Relaxed structures from a DFT study of interstitial O near the interface of Si4O5N2 on Si(001)

They can include metastable forms and reference structures, such as a clean host or a free molecule. Learned potentials proposed many of the starting structures, and made any amorphous part.

A periodic cell (H6N22O55Si154, charge -2), relaxed in r2SCAN:
237
Lattice="11.5491 0 0 0 11.5491 0 -0.5436 -0.5228 28.8671" pbc="T T T"
O 0.413 11.405 0.301
O 3.32 11.362 0.302
Si 10.317 11.465 0.476
Si 2.225 3.63 0.624
Si 9.351 3.927 0.584
O 5.175 6.075 0.574
Si 4.61 7.594 0.597
Si 4.967 11.292 0.565
Si 5.246 3.341 0.84
Si 9.581 7.568 0.877
Si 2.307 7.642 0.953
Si 1.866 11.399 1.099
Si 9.584 1.842 1.793
O 5.583 8.123 1.798
Si 9.578 9.636 1.949
Si 5.515 5.306 2.023
Si 1.829 5.589 1.997
Si 5.51 1.486 2.11
Si 1.854 1.881 2.2
Si 9.455 5.648 2.169
Si 5.556 9.712 2.247
Si 1.838 9.458 2.343
Si 7.606 1.755 3.244
Si 11.372 1.888 3.394
Si 11.441 5.605 3.414
Si 7.454 5.679 3.371
Si 7.634 9.69 3.369
Si 3.681 5.607 3.487
Si 11.362 9.487 3.496
Si 3.713 1.756 3.601
Si 3.708 9.596 3.707
Si 7.524 3.701 4.692
Si 7.512 7.652 4.695
Si 11.378 -0.075 4.771
Si 7.594 -0.033 4.803
Si 11.395 3.734 4.839
Si 11.373 7.533 4.806
Si 3.714 3.718 4.889
Si 3.711 7.549 4.862
Si 3.648 -0.074 5.026
Si 9.426 3.719 6.146
Si 9.417 7.553 6.13
Si 1.678 -0.1 6.243
Si 5.662 -0.105 6.204
Si 9.485 -0.092 6.181
Si 1.759 3.699 6.22
Si 5.663 3.7 6.186
Si 1.747 7.554 6.182
Si 5.651 7.576 6.176
Si 5.648 5.64 7.544
Si 9.416 5.64 7.534
Si 1.709 9.488 7.533
Si 5.616 9.498 7.545
Si 9.442 9.492 7.509
Si 1.726 1.793 7.602
Si 5.63 1.786 7.573
Si 9.453 1.806 7.561
Si 1.746 5.638 7.57
Si 3.68 1.753 8.911
Si 7.531 1.759 8.941
Si 3.694 5.631 8.912
Si 11.35 5.628 8.921
Si 3.646 9.494 8.869
Si 7.531 9.49 8.911
Si 11.353 9.484 8.903
Si 11.362 1.777 8.953
Si 7.527 5.625 8.951
Si -0.187 -0.168 10.314
Si 3.647 -0.174 10.282
Si 7.508 -0.165 10.326
Si -0.19 3.688 10.296
Si 3.671 3.67 10.258
Si 7.503 3.673 10.287
Si -0.188 7.579 10.272
Si 3.646 7.59 10.256
Si 7.514 7.576 10.285
Si 1.756 3.637 11.637
Si 9.422 3.619 11.628
Si 5.57 3.659 11.644
Si 5.561 7.639 11.62
Si 9.446 7.588 11.634
Si 1.749 -0.196 11.692
Si 5.542 -0.185 11.673
Si 9.441 -0.178 11.69
Si 1.728 7.542 11.66
Si 9.458 5.592 12.85
Si 5.498 5.67 12.862
Si 5.52 1.724 13.039
Si 1.729 5.562 12.967
Si 1.722 1.728 13.062
Si 9.421 1.727 13.073
Si 1.772 9.434 13.099
Si 5.58 9.494 13.131
Si 9.426 9.467 13.09
Si 7.483 5.734 14.044
Si -0.237 5.402 14.259
Si 3.65 5.642 14.335
Si 7.443 1.666 14.39
Si -0.185 9.387 14.433
Si -0.197 1.655 14.456
Si 3.623 1.754 14.473
Si 7.524 9.584 14.529
Si 3.673 9.418 14.559
Si 7.286 3.807 15.274
Si -0.163 7.315 15.554
Si 7.482 7.497 15.596
Si 11.245 3.561 15.837
Si 3.552 3.764 15.76
Si -0.2 -0.272 15.853
Si 3.644 -0.16 15.874
Si 3.673 7.427 15.923
Si 7.575 -0.067 16.081
Si 9.014 3.775 16.748
Si 5.579 4.38 16.79
Si 9.431 7 16.777
Si 5.737 6.734 16.962
Si 1.615 6.841 17.015
Si 1.642 4.301 17.106
Si 1.686 0.002 17.19
H 1.69 1.5 17.206
Si 5.513 -0.129 17.333
N 9.237 5.339 17.403
Si 9.641 -0.101 17.511
O 8.238 2.658 17.748
O 5.26 10.016 18.204
O 5.992 3.861 18.322
O 1.272 7.797 18.3
N 9.722 7.536 18.392
O 9.398 10.105 18.362
N 5.593 1.244 18.453
O 1.894 3.536 18.536
O 6.257 6.857 18.51
O 10.176 0.999 18.619
Si 6.845 2.504 18.608
Si 9.677 5.919 18.944
O 11.117 5.339 19.41
Si 9.385 8.858 19.414
Si 1.745 -0.257 19.601
O 3.329 8.563 19.581
Si 4.348 9.825 19.577
N 3.496 -0.217 19.688
Si 4.48 1.204 19.829
Si 1.699 8.296 19.803
Si 7.129 6.983 19.887
N 0.977 1.333 20.034
Si 1.855 2.874 20.037
N 7.758 8.591 19.956
O 7.372 2.267 20.105
N 8.469 5.831 20.126
Si 10.795 1.148 20.156
N 1.103 9.836 20.313
N 3.447 2.44 20.553
O 7.492 -0.355 20.717
O 1.337 6.926 20.699
O 10.351 8.919 20.682
Si 0.417 5.545 20.796
O 5.381 9.598 20.795
O 10.104 2.411 20.929
O 1.28 4.139 20.947
H 6.135 6.748 20.934
O 10.453 -0.147 21.02
Si 6.992 9.679 21.01
Si 7.028 1.118 21.227
N 5.351 1.113 21.36
Si 9 5.545 21.742
Si -0.292 10.088 21.661
N 10.735 5.635 22.002
Si 3.895 1.636 22.108
H 2.929 0.557 22.211
O 8.538 4.073 22.247
Si 9.218 2.602 22.295
O 7.976 1.556 22.458
O 8.122 6.655 22.537
O 7.314 9.252 22.546
O 0.929 11.006 22.544
O 10.555 9.591 23.082
O 5.688 7.399 23.341
Si 7.269 7.809 23.272
O 4.037 2.194 23.642
O 10.156 2.437 23.589
Si 11.083 5.952 23.67
O -0.247 7.489 23.924
H 1.112 4.219 24.016
Si 1.155 -0.425 24.131
O 3.29 8.143 24.246
H 7.085 4.45 24.306
N 0.932 5.172 24.301
O 9.683 5.54 24.418
O 2.667 0.082 24.496
Si 4.74 7.548 24.643
Si 10.909 8.943 24.65
O 0.2 0.731 24.795
Si 3.702 1.212 24.942
N 7.892 7.797 24.864
N 0.949 9.611 24.896
Si 10.53 1.745 25.004
N 7.147 5.007 25.148
Si 8.441 6.133 25.268
O 5.059 0.481 25.434
O 4.64 6.08 25.378
Si 2.177 8.581 25.386
O 9.813 9.993 25.382
O 9.261 1.004 25.681
N 5.425 8.673 25.763
Si 1.387 5.591 25.918
O 10.946 2.954 25.991
O 1.824 7.13 26.031
Si 7.114 8.896 25.975
N 7.317 10.618 26.011
O 3.102 2.104 26.148
Si 5.787 5.211 26.158
Si 8.971 11.044 26.207
O 10.825 7.997 26.253
O 2.552 4.616 26.511
O 2.962 9.39 26.563
Si 6.011 -0.005 26.659
N 5.169 3.743 26.825
N 8.912 6.2 26.893
N 0.043 5.402 26.991
Si 3.468 3.406 27.052
Si 4.457 9.153 27.083
Si 10.51 6.758 27.19
Si -0.372 3.784 27.346
O 6.565 1.337 27.401
O 6.336 6.093 27.419
O 7.49 8.44 27.5
N 5.098 10.593 27.824
O 9.23 11.032 27.835
Si 6.142 2.816 27.947
Si 7.688 6.859 27.882
O 0.778 2.966 28.154
O 4.399 7.962 28.177
O 9.974 3.715 28.4
O 7.492 3.525 28.49
H 1.273 7.355 28.454
N 3.242 3.048 28.759
O 10.425 7.099 28.821

A periodic cell (H6N22O55Si154, charge -2), relaxed in r2SCAN:
237
Lattice="11.5491 0 0 0 11.5491 0 -0.5436 -0.5228 28.8671" pbc="T T T"
O 10.939 7.361 0.137
O 3.322 11.344 0.329
O 0.411 11.369 0.313
Si 10.315 11.433 0.502
Si 2.22 3.592 0.63
Si 9.333 3.883 0.582
O 5.166 6.058 0.595
Si 4.589 7.57 0.642
Si 4.968 11.277 0.613
Si 5.226 3.322 0.824
Si 9.498 7.481 0.982
Si 2.288 7.618 1.01
Si 1.865 11.376 1.123
Si 9.578 1.813 1.808
O 5.565 8.102 1.837
Si 5.488 5.271 2.04
Si 1.805 5.552 2.014
Si 9.567 9.6 1.967
Si 5.5 1.486 2.127
Si 1.853 1.86 2.219
Si 9.393 5.559 2.23
Si 5.547 9.693 2.285
Si 1.834 9.447 2.383
Si 7.596 1.743 3.262
Si 11.369 1.878 3.408
Si 7.404 5.636 3.421
Si 11.417 5.582 3.429
Si 7.627 9.674 3.395
Si 3.658 5.583 3.504
Si 11.352 9.476 3.518
Si 3.708 1.747 3.624
Si 3.702 9.588 3.743
Si 7.505 3.672 4.735
Si 7.503 7.634 4.715
Si 11.372 -0.08 4.788
Si 7.589 -0.043 4.822
Si 11.364 7.518 4.817
Si 3.705 3.705 4.915
Si 11.386 3.721 4.859
Si 3.703 7.533 4.878
Si 3.647 -0.077 5.053
Si 9.414 7.55 6.142
Si 5.662 -0.104 6.229
Si 9.482 -0.088 6.2
Si 1.75 3.696 6.241
Si 5.649 3.688 6.22
Si 9.421 3.715 6.167
Si 1.74 7.549 6.194
Si 5.643 7.573 6.193
Si 1.673 -0.098 6.262
Si 9.422 5.644 7.545
Si 1.708 9.488 7.544
Si 9.445 9.494 7.519
Si 1.723 1.796 7.625
Si 5.627 1.784 7.606
Si 9.454 1.808 7.584
Si 1.744 5.64 7.584
Si 5.648 5.641 7.559
Si 5.615 9.497 7.561
Si 3.677 1.764 8.937
Si 3.695 5.642 8.923
Si 11.353 5.639 8.936
Si 3.645 9.504 8.883
Si 7.537 9.5 8.921
Si 11.355 9.494 8.916
Si 7.535 1.774 8.963
Si 11.363 1.79 8.976
Si 7.536 5.644 8.952
Si -0.181 -0.156 10.33
Si 3.65 -0.163 10.298
Si 7.519 -0.154 10.338
Si -0.182 3.706 10.314
Si 3.676 3.69 10.275
Si 7.52 3.705 10.289
Si -0.18 7.593 10.286
Si 3.654 7.601 10.266
Si 7.529 7.59 10.293
Si 5.592 3.708 11.639
Si 9.428 3.658 11.642
Si 9.458 7.609 11.648
Si 5.576 7.659 11.621
Si 1.755 -0.173 11.709
Si 5.553 -0.162 11.678
Si 9.449 -0.156 11.706
Si 1.763 3.665 11.658
Si 1.739 7.56 11.671
Si 9.476 5.625 12.879
Si 5.513 5.707 12.882
Si 5.556 1.774 13.007
Si 1.738 5.593 12.991
Si 1.734 1.756 13.079
Si 9.425 1.765 13.072
Si 1.79 9.453 13.105
Si 5.601 9.512 13.128
Si 9.444 9.488 13.104
Si 7.499 5.77 14.069
Si -0.221 5.453 14.3
Si 7.452 1.696 14.391
Si 3.68 1.822 14.433
Si 3.662 5.692 14.354
Si -0.16 9.407 14.44
Si -0.204 1.709 14.457
Si 7.538 9.605 14.533
Si 3.7 9.437 14.553
Si 7.304 3.833 15.283
Si -0.132 7.362 15.611
Si 7.498 7.534 15.627
Si -0.182 -0.232 15.821
Si 3.755 -0.099 15.787
Si 3.57 3.81 15.764
Si -0.275 3.608 15.868
Si 3.669 7.47 15.956
Si 7.596 -0.049 16.075
H 1.754 1.772 16.794
Si 9.035 3.814 16.757
Si 5.596 4.415 16.797
Si 9.449 7.045 16.815
Si 1.78 0.279 16.947
Si 5.737 6.772 16.974
Si 1.68 4.388 17.139
Si 1.624 6.914 17.122
Si 5.542 -0.123 17.355
N 9.217 5.382 17.412
Si 9.663 -0.105 17.486
O 8.268 2.704 17.766
O 5.257 10.026 18.221
O 6.01 3.893 18.326
O 9.344 10.106 18.324
N 5.639 1.277 18.445
N 9.733 7.551 18.447
O 1.282 7.845 18.392
O 6.23 6.881 18.532
O 10.174 1.008 18.575
Si 6.873 2.542 18.612
O 1.986 3.681 18.582
Si 9.646 5.923 18.971
Si 1.801 -0.051 19.255
Si 9.351 8.899 19.422
O 11.012 5.224 19.469
N 3.52 -0.138 19.607
Si 4.322 9.87 19.609
O 3.331 8.611 19.744
N 1.054 10.098 19.73
Si 4.51 1.252 19.809
N 1.003 1.432 19.873
Si 7.093 7.018 19.907
Si 1.867 2.921 20.032
Si 1.683 8.291 19.992
N 7.73 8.62 19.973
Si 10.851 1.147 20.093
O 7.368 2.306 20.122
N 8.425 5.864 20.148
O 1.615 6.522 20.423
N 3.459 2.468 20.567
O 10.248 9.046 20.737
O 7.54 -0.323 20.776
Si 0.453 5.481 20.765
O 5.387 9.709 20.828
O 10.107 2.369 20.897
O 10.637 -0.155 20.96
O 1.157 4.003 21.041
H 6.109 6.802 20.969
Si 6.994 9.72 21.035
Si 7.03 1.152 21.24
Si 0.082 9.987 21.177
N 5.351 1.119 21.36
O 0.996 8.563 21.481
Si 9.028 5.591 21.733
N 10.761 5.833 21.998
H 2.888 0.513 22.15
Si 3.865 1.598 22.079
Si 9.261 2.594 22.265
O 8.663 4.099 22.25
O 7.966 1.617 22.476
O 8.117 6.633 22.601
O 7.334 9.249 22.573
O 0.615 10.7 22.672
Si 7.262 7.807 23.295
O 5.672 7.423 23.372
O 3.979 2.086 23.645
O 10.189 2.368 23.565
H 1.616 5.332 23.635
Si 10.993 6.216 23.657
O 10.752 7.802 24.005
Si 1.052 10.982 24.167
H 7.122 4.405 24.333
N 0.892 5.542 24.312
O 3.258 8.096 24.338
O 2.575 -0.028 24.455
O 9.73 5.568 24.488
Si 4.737 7.529 24.68
O 0.139 0.605 24.846
Si 3.626 1.099 24.924
N 7.858 7.77 24.913
Si 10.514 1.686 24.979
N 0.905 9.512 25.081
N 7.164 4.97 25.171
Si 8.438 6.116 25.295
Si 10.931 8.795 25.271
O 4.973 0.351 25.441
O 4.643 6.044 25.377
O 9.807 9.948 25.421
Si 2.218 8.546 25.52
O 9.22 0.956 25.645
N 5.404 8.643 25.818
O 10.93 2.871 25.994
Si 1.383 5.617 25.96
Si 7.087 8.856 26.018
N 7.297 10.579 26.03
O 3.077 2.015 26.147
Si 5.785 5.172 26.159
Si 8.927 11.037 26.239
O 1.88 7.13 26.259
O 2.519 4.543 26.416
O 2.986 9.435 26.631
Si 5.971 -0.044 26.661
O 10.911 7.948 26.66
N 5.144 3.707 26.803
N 8.899 6.188 26.936
Si 3.44 3.348 27.011
N 0.04 5.312 27.001
Si 4.471 9.138 27.152
O 6.534 1.318 27.348
Si -0.375 3.681 27.347
O 6.322 6.059 27.424
Si 10.487 6.568 27.393
O 7.478 8.412 27.545
O 9.241 11.006 27.844
Si 6.121 2.786 27.93
Si 7.657 6.828 27.929
N 5.123 10.569 27.881
O 0.761 2.876 28.167
O 4.386 7.934 28.22
O 9.964 3.686 28.399
O 7.484 3.477 28.468
H 1.223 7.354 28.528
N 3.224 3.034 28.733

A periodic cell (H6N22O55Si154), relaxed in r2SCAN:
237
Lattice="11.5491 0 0 0 11.5491 0 -0.5436 -0.5228 28.8671" pbc="T T T"
O 10.915 7.347 0.051
O 0.392 11.333 0.283
O 3.302 11.311 0.339
Si 10.299 11.419 0.505
Si 9.425 3.834 0.591
O 5.134 5.977 0.603
Si 4.554 7.492 0.636
Si 4.943 11.228 0.635
Si 2.282 3.518 0.657
Si 5.361 3.237 0.926
Si 9.504 7.449 0.962
Si 2.264 7.544 1.006
Si 1.836 11.325 1.119
Si 9.604 1.779 1.838
O 5.565 8.048 1.792
Si 1.833 5.484 2.025
Si 9.559 9.568 1.95
Si 5.511 5.239 2.064
Si 5.547 1.391 2.189
Si 1.839 1.801 2.227
Si 9.423 5.529 2.218
Si 5.537 9.629 2.272
Si 1.814 9.388 2.363
Si 7.632 1.693 3.296
Si 11.377 1.838 3.436
Si 11.437 5.538 3.427
Si 7.434 5.615 3.415
Si 7.621 9.633 3.38
Si 3.675 5.544 3.519
Si 11.342 9.438 3.509
Si 3.711 1.708 3.622
Si 3.688 9.541 3.723
Si 7.514 3.647 4.73
Si 7.514 7.606 4.712
Si 11.368 7.482 4.808
Si 11.374 11.424 4.791
Si 7.607 11.452 4.83
Si 3.707 3.666 4.917
Si 11.387 3.692 4.868
Si 3.705 7.5 4.876
Si 3.646 11.426 5.037
Si 9.42 7.523 6.139
Si 1.753 3.674 6.24
Si 5.654 3.665 6.209
Si 9.421 3.692 6.167
Si 1.741 7.525 6.187
Si 5.647 7.55 6.183
Si 5.663 11.414 6.211
Si 9.492 11.419 6.205
Si 1.678 11.419 6.253
Si 5.646 5.62 7.548
Si 9.417 5.622 7.542
Si 1.709 9.464 7.537
Si 5.617 9.476 7.549
Si 9.451 9.462 7.52
Si 1.722 1.77 7.608
Si 5.626 1.758 7.582
Si 9.452 1.781 7.567
Si 1.743 5.621 7.578
Si 3.677 1.751 8.912
Si 7.531 1.753 8.937
Si 3.694 5.632 8.913
Si 7.527 5.628 8.947
Si 11.35 5.629 8.925
Si 3.646 9.492 8.868
Si 7.535 9.485 8.908
Si 11.359 9.479 8.909
Si 11.361 1.774 8.953
Si -0.186 -0.161 10.309
Si 3.647 -0.167 10.275
Si 7.513 -0.162 10.315
Si -0.187 3.692 10.288
Si 3.672 3.675 10.253
Si 7.508 3.678 10.268
Si -0.184 7.584 10.274
Si 3.65 7.596 10.251
Si 7.519 7.581 10.278
Si 9.421 3.645 11.609
Si 1.755 3.66 11.628
Si 5.583 3.687 11.62
Si 9.448 7.611 11.627
Si 5.569 7.665 11.606
Si 1.75 -0.164 11.68
Si 5.549 -0.156 11.652
Si 9.442 -0.15 11.677
Si 1.735 7.563 11.653
Si 9.458 5.615 12.833
Si 5.515 5.698 12.838
Si 5.538 1.762 13.007
Si 1.731 5.589 12.954
Si 1.722 1.762 13.055
Si 9.42 1.766 13.051
Si 1.781 9.472 13.072
Si 5.592 9.533 13.103
Si 9.426 9.504 13.071
Si 7.492 5.781 14.031
Si -0.24 5.443 14.242
Si 3.667 5.677 14.295
Si -0.211 1.719 14.438
Si 7.451 1.731 14.372
Si 3.649 1.823 14.429
Si -0.176 9.433 14.393
Si 3.686 9.475 14.517
Si 7.527 9.645 14.507
Si 7.288 3.865 15.272
Si -0.161 7.374 15.513
Si 7.49 7.565 15.567
Si 3.578 3.818 15.741
Si -0.22 -0.225 15.809
Si 3.702 -0.086 15.812
Si -0.298 3.624 15.835
Si 3.691 7.485 15.848
Si 7.581 0.004 16.058
Si 9.023 3.87 16.734
Si 5.587 4.461 16.79
Si 9.442 7.108 16.753
Si 5.729 6.818 16.912
Si 1.646 6.891 16.912
Si 1.713 0.198 17.017
H 1.698 1.697 17.018
Si 1.67 4.382 17.063
Si 5.535 -0.015 17.318
N 9.226 5.45 17.373
Si 9.637 -0.02 17.474
O 8.259 2.784 17.782
O 1.325 7.873 18.198
O 5.309 10.138 18.215
O 6.001 3.98 18.343
N 5.598 1.371 18.439
N 9.707 7.65 18.401
O 10.193 1.142 18.528
O 1.959 3.721 18.547
O 6.198 7.03 18.473
O 9.417 10.253 18.455
Si 6.856 2.623 18.61
Si 9.618 6.017 18.915
Si 1.793 -0.025 19.351
O 11.051 5.439 19.412
Si 9.327 8.953 19.413
N 3.506 -0.076 19.627
O 3.353 8.693 19.558
Si 4.368 9.964 19.554
Si 1.742 8.401 19.662
Si 4.486 1.349 19.807
N 0.991 1.511 19.947
Si 7.049 7.088 19.851
Si 10.814 1.349 20.034
Si 1.867 3.065 20.035
N 7.739 8.678 20.009
N 1.12 10.016 20.021
O 7.361 2.334 20.113
N 8.369 5.916 20.062
N 3.427 2.552 20.594
O 1.274 7.125 20.643
O 10.316 9.051 20.75
O 7.502 -0.289 20.811
Si 0.356 5.727 20.772
O 5.351 9.722 20.814
O 10.537 0.017 20.899
O 10.103 2.524 20.907
O 1.236 4.326 20.945
H 6.051 6.861 20.898
Si 6.955 9.757 21.068
Si 7.001 1.201 21.241
Si -0.158 10.223 21.159
N 5.319 1.187 21.356
Si 8.896 5.654 21.663
N 10.614 5.97 21.923
H 2.852 0.554 22.114
Si 3.835 1.64 22.098
O 8.56 4.173 22.206
Si 9.205 2.694 22.273
O 7.956 1.664 22.46
O 7.998 6.704 22.512
O 7.241 9.28 22.604
O 0.528 10.435 22.626
Si 7.156 7.824 23.308
O 5.578 7.409 23.371
O 10.108 2.499 23.591
Si 10.742 6.457 23.553
O 3.935 2.056 23.678
O 10.498 8.04 23.818
Si 0.97 10.932 24.131
O 0.617 6.018 24.153
H 7.018 4.397 24.301
O 3.193 8.052 24.346
O 2.472 -0.032 24.396
O 9.597 5.675 24.397
O -0.017 0.567 24.601
Si 4.671 7.472 24.711
H 2.97 4.684 24.829
Si 3.576 1.04 24.942
N 7.767 7.753 24.91
Si 10.425 1.685 24.95
N 0.824 9.487 25.044
N 7.093 4.929 25.157
Si 10.807 8.833 25.212
Si 8.321 6.103 25.297
O 4.911 0.255 25.425
O 4.612 5.969 25.385
O 9.75 10.006 25.45
N 2.203 4.458 25.459
Si 2.146 8.536 25.517
O 9.125 0.962 25.602
Si 1.112 5.746 25.682
N 5.329 8.594 25.835
O 10.954 2.738 26.037
Si 7.01 8.819 26.044
N 7.233 10.533 26.038
O 3.089 1.91 26.217
Si 5.743 5.084 26.202
O 1.748 7.133 26.214
Si 8.837 11.062 26.266
O 10.789 7.84 26.481
O 2.911 9.423 26.621
Si 5.903 -0.113 26.673
N 5.232 3.564 26.846
O 2.765 4.507 26.812
N -0.045 5.267 26.852
N 8.809 6.122 26.921
Si 3.569 3.139 27.176
Si 4.388 9.091 27.169
Si -0.297 3.633 27.333
Si 10.406 6.502 27.323
O 6.522 1.21 27.372
O 6.264 5.997 27.449
O 7.419 8.355 27.554
O 9.188 -0.497 27.855
N 5.062 10.508 27.886
Si 6.227 2.695 27.981
Si 7.6 6.772 27.953
O 0.908 2.901 28.12
O 4.29 7.862 28.197
O 7.63 3.369 28.4
O 10.107 3.651 28.463
H 1.209 7.238 28.511
N 3.334 2.83 28.86

A periodic cell (H6N22O55Si154), relaxed in r2SCAN:
237
Lattice="11.5491 0 0 0 11.5491 0 -0.5436 -0.5228 28.8671" pbc="T T T"
O 10.905 7.299 0.145
O 0.39 11.35 0.296
O 3.299 11.325 0.326
Si 10.295 11.418 0.497
Si 9.294 3.841 0.568
O 5.138 6.022 0.588
Si 4.563 7.534 0.649
Si 4.942 11.253 0.625
Si 2.192 3.553 0.654
Si 5.195 3.279 0.827
Si 9.466 7.448 1
Si 2.264 7.583 1.011
Si 1.839 11.349 1.118
Si 9.555 1.787 1.81
O 5.548 8.069 1.834
Si 5.466 5.235 2.033
Si 1.788 5.521 2.021
Si 9.549 9.578 1.958
Si 5.483 1.454 2.136
Si 1.83 1.823 2.232
Si 9.377 5.516 2.224
Si 5.529 9.66 2.283
Si 1.811 9.419 2.374
Si 7.58 1.716 3.263
Si 11.347 1.855 3.411
Si 7.386 5.602 3.411
Si 11.399 5.553 3.426
Si 7.612 9.647 3.386
Si 3.645 5.556 3.503
Si 11.334 9.451 3.512
Si 3.691 1.72 3.628
Si 3.683 9.561 3.734
Si 7.492 3.646 4.731
Si 7.493 7.605 4.702
Si 7.578 -0.072 4.816
Si 11.35 7.494 4.81
Si 11.358 11.443 4.782
Si 3.693 3.682 4.913
Si 11.373 3.698 4.858
Si 3.693 7.509 4.871
Si 3.635 11.442 5.048
Si 9.402 7.526 6.134
Si 9.472 -0.113 6.191
Si 1.741 3.677 6.235
Si 5.639 3.667 6.212
Si 9.409 3.695 6.161
Si 1.73 7.529 6.184
Si 5.635 7.55 6.181
Si 5.652 11.42 6.218
Si 1.662 11.43 6.252
Si 5.644 5.621 7.549
Si 9.414 5.624 7.538
Si 1.704 9.469 7.533
Si 5.613 9.476 7.549
Si 9.44 9.472 7.508
Si 1.72 1.775 7.611
Si 5.622 1.761 7.59
Si 9.45 1.787 7.568
Si 1.74 5.623 7.575
Si 3.676 1.747 8.919
Si 7.532 1.753 8.941
Si 3.694 5.627 8.912
Si 7.529 5.624 8.946
Si 11.35 5.626 8.923
Si 3.644 9.49 8.868
Si 7.534 9.483 8.907
Si 11.353 9.479 8.902
Si 11.36 1.774 8.956
Si -0.178 -0.167 10.309
Si 3.657 -0.174 10.282
Si 7.521 -0.166 10.317
Si -0.179 3.69 10.292
Si 3.682 3.672 10.258
Si 7.518 3.676 10.273
Si -0.177 7.581 10.27
Si 3.657 7.59 10.251
Si 7.528 7.577 10.277
Si 9.433 3.638 11.615
Si 1.768 3.653 11.633
Si 5.595 3.68 11.627
Si 9.459 7.6 11.626
Si 5.58 7.654 11.607
Si 1.761 -0.177 11.684
Si 5.563 -0.166 11.661
Si 9.452 -0.161 11.681
Si 1.744 7.553 11.652
Si 9.477 5.608 12.84
Si 5.536 5.69 12.846
Si 5.561 1.753 13.016
Si 1.752 5.581 12.96
Si 1.744 1.749 13.056
Si 9.44 1.755 13.054
Si 1.801 9.456 13.077
Si 5.614 9.516 13.11
Si 9.446 9.488 13.073
Si 7.514 5.769 14.043
Si -0.217 5.43 14.247
Si 3.692 5.667 14.306
Si -0.186 1.701 14.438
Si 7.479 1.72 14.382
Si 3.671 1.806 14.434
Si -0.155 9.412 14.396
Si 3.711 9.452 14.525
Si 7.554 9.616 14.516
Si 7.329 3.854 15.289
Si -0.128 7.355 15.525
Si 7.531 7.54 15.595
Si 3.609 3.802 15.744
Si -0.188 -0.245 15.807
Si 3.733 -0.108 15.815
Si -0.266 3.604 15.834
Si 3.731 7.466 15.871
Si 7.618 -0.022 16.056
Si 9.067 3.85 16.753
Si 5.62 4.438 16.8
Si 9.489 7.072 16.782
Si 5.776 6.791 16.947
Si 1.681 6.873 16.926
Si 1.744 0.163 17.023
H 1.726 1.662 17.038
Si 1.7 4.364 17.063
Si 5.577 -0.051 17.311
N 9.297 5.416 17.421
Si 9.677 -0.05 17.475
O 8.3 2.751 17.781
O 1.365 7.843 18.221
O 5.36 10.1 18.209
O 6.036 3.944 18.348
N 5.648 1.333 18.432
N 9.777 7.622 18.42
O 10.236 1.108 18.53
O 1.983 3.694 18.544
O 6.273 6.966 18.507
O 9.47 10.223 18.459
Si 6.898 2.59 18.609
Si 9.709 5.995 18.958
Si 1.839 -0.069 19.358
Si 9.384 8.925 19.423
O 11.133 5.432 19.486
N 3.556 -0.117 19.614
O 3.409 8.655 19.558
Si 4.423 9.925 19.551
Si 1.799 8.364 19.683
Si 4.537 1.306 19.795
N 1.039 1.471 19.947
Si 7.13 7.051 19.883
Si 10.86 1.311 20.034
Si 1.916 3.018 20.021
N 7.794 8.653 20.011
O 7.398 2.31 20.113
N 8.476 5.913 20.122
N 1.178 9.98 20.051
N 3.477 2.507 20.572
O 1.349 7.097 20.672
O 7.555 -0.314 20.805
O 10.364 9.016 20.766
O 5.407 9.691 20.812
O 10.595 -0.016 20.909
O 10.14 2.492 20.89
Si 0.449 5.696 20.85
H 6.138 6.825 20.936
O 1.321 4.268 20.969
Si 7.012 9.731 21.068
Si 7.045 1.172 21.237
Si -0.109 10.184 21.18
N 5.364 1.144 21.349
Si 8.999 5.636 21.728
N 10.729 5.873 22.036
H 2.9 0.498 22.09
Si 3.873 1.592 22.075
O 8.617 4.146 22.226
Si 9.25 2.663 22.26
O 7.995 1.639 22.457
O 8.084 6.677 22.57
O 7.315 9.26 22.602
O 0.537 10.37 22.667
H 1.997 4.754 23.012
Si 7.217 7.81 23.321
O 1.85 5.643 23.363
O 5.628 7.429 23.368
O 3.93 2.046 23.642
O 10.173 2.439 23.556
Si 10.901 6.184 23.721
O 10.732 7.783 24.017
Si 1 10.885 24.16
H 7.052 4.379 24.341
N 0.782 5.43 24.348
O 3.225 8.129 24.337
O 2.505 -0.068 24.376
O 9.631 5.533 24.491
O 0.041 0.543 24.628
Si 4.691 7.519 24.686
Si 3.568 1.044 24.918
Si 10.477 1.663 24.935
N 7.816 7.749 24.927
N 0.864 9.472 25.115
N 7.088 4.951 25.173
Si 8.355 6.088 25.329
Si 10.883 8.756 25.316
O 4.904 0.28 25.423
O 4.585 6.036 25.375
O 9.774 9.919 25.437
Si 2.192 8.511 25.547
O 9.191 0.924 25.59
N 5.363 8.624 25.826
O 10.988 2.769 25.983
Si 1.347 5.555 25.992
Si 7.042 8.835 26.041
N 7.259 10.556 26.025
O 3.017 1.959 26.132
Si 5.712 5.151 26.171
O 1.856 7.07 26.218
Si 8.886 11.023 26.241
O 2.476 4.482 26.422
Si 5.921 -0.075 26.655
O 10.879 7.887 26.675
O 2.941 9.398 26.662
N 5.088 3.674 26.797
Si 3.396 3.287 27.021
N -0.021 5.249 26.983
N 8.844 6.154 26.952
Si 4.437 9.111 27.174
O 6.486 1.303 27.301
Si -0.404 3.606 27.343
O 6.274 6.041 27.421
Si 10.437 6.507 27.41
O 7.441 8.386 27.559
O 9.216 11.022 27.834
Si 6.075 2.757 27.927
N 5.09 10.546 27.882
Si 7.605 6.8 27.957
O 0.724 2.838 28.195
O 4.359 7.897 28.222
O 9.889 3.596 28.326
O 7.429 3.452 28.474
H 1.199 7.301 28.523
N 3.187 2.977 28.735
